Relaxed crystal structures

Ti2CoSi2 (C2/m), relaxed in r2SCAN:
{"group": "C2/m", "cell": {"a": 9.369, "b": 3.753, "c": 8.889, "beta": 118.12}, "sites": [["Ti", "4i", 0.9993, 0, 0.327], ["Ti", "4i", 0.1825, 0, 0.0978], ["Co", "4i", 0.2792, 0, 0.6285], ["Si", "4i", 0.3567, 0, 0.4228], ["Si", "4i", 0.4792, 0, 0.1228]]}
